Relaxed crystal structures

Ca3Bi2Sb (P63/mcm), relaxed in r2SCAN:
{"group": "P6_3/mcm", "cell": {"a": 8.463, "c": 6.584}, "sites": [["Ca", "6g", 0.3274, 0, 0.25], ["Bi", "4d", "1/3", "2/3", 0], ["Sb", "2b", 0, 0, 0]]}

La3Bi2Sb (P-3m1), relaxed in r2SCAN:
{"group": "P-3m1", "cell": {"a": 4.687, "c": 11.484}, "sites": [["Sb", "1a", 0, 0, 0], ["La", "2d", "1/3", "2/3", 0.163], ["Bi", "2d", "2/3", "1/3", 0.3318], ["La", "1b", 0, 0, 0.5]]}

Li3LaBi2 (P-3m1), relaxed in r2SCAN:
{"group": "P-3m1", "cell": {"a": 4.733, "c": 7.604}, "sites": [["La", "1a", 0, 0, 0], ["Bi", "2d", "1/3", "2/3", 0.2563], ["Li", "2d", "1/3", "2/3", 0.6417], ["Li", "1b", 0, 0, 0.5]]}

Li3YBi2 (P-3m1), relaxed in r2SCAN:
{"group": "P-3m1", "cell": {"a": 4.633, "c": 7.323}, "sites": [["Y", "1a", 0, 0, 0], ["Bi", "2d", "1/3", "2/3", 0.2471], ["Li", "2d", "1/3", "2/3", 0.648], ["Li", "1b", 0, 0, 0.5]]}

Ac3Bi2Sb (P-3m1), relaxed in r2SCAN:
{"group": "P-3m1", "cell": {"a": 4.857, "c": 11.9}, "sites": [["Sb", "1a", 0, 0, 0], ["Ac", "2d", "1/3", "2/3", 0.1634], ["Bi", "2d", "2/3", "1/3", 0.3319], ["Ac", "1b", 0, 0, 0.5]]}

Ac3Bi2As (P-3m1), relaxed in r2SCAN:
{"group": "P-3m1", "cell": {"a": 4.76, "c": 11.731}, "sites": [["As", "1a", 0, 0, 0], ["Ac", "2d", "1/3", "2/3", 0.1519], ["Bi", "2d", "2/3", "1/3", 0.3264], ["Ac", "1b", 0, 0, 0.5]]}

Ac3Bi2Sb (I4/mmm), relaxed in r2SCAN:
{"group": "I4/mmm", "cell": {"a": 4.858, "c": 20.608}, "sites": [["Sb", "2a", 0, 0, 0], ["Ac", "2b", 0, 0, 0.5], ["Ac", "4e", 0, 0, 0.1652], ["Bi", "4e", 0, 0, 0.3332]]}

Ac3Bi2Sb (P4/nmm), relaxed in r2SCAN:
{"group": "P4/nmm", "origin": 2, "cell": {"a": 4.858, "c": 20.609}, "sites": [["Sb", "2c", 0.25, 0.25, 0.0828], ["Ac", "2c", 0.25, 0.25, 0.2478], ["Bi", "2c", 0.25, 0.25, 0.416], ["Ac", "2c", 0.25, 0.25, 0.5837], ["Bi", "2c", 0.25, 0.25, 0.7512], ["Ac", "2c", 0.25, 0.25, 0.9184]]}
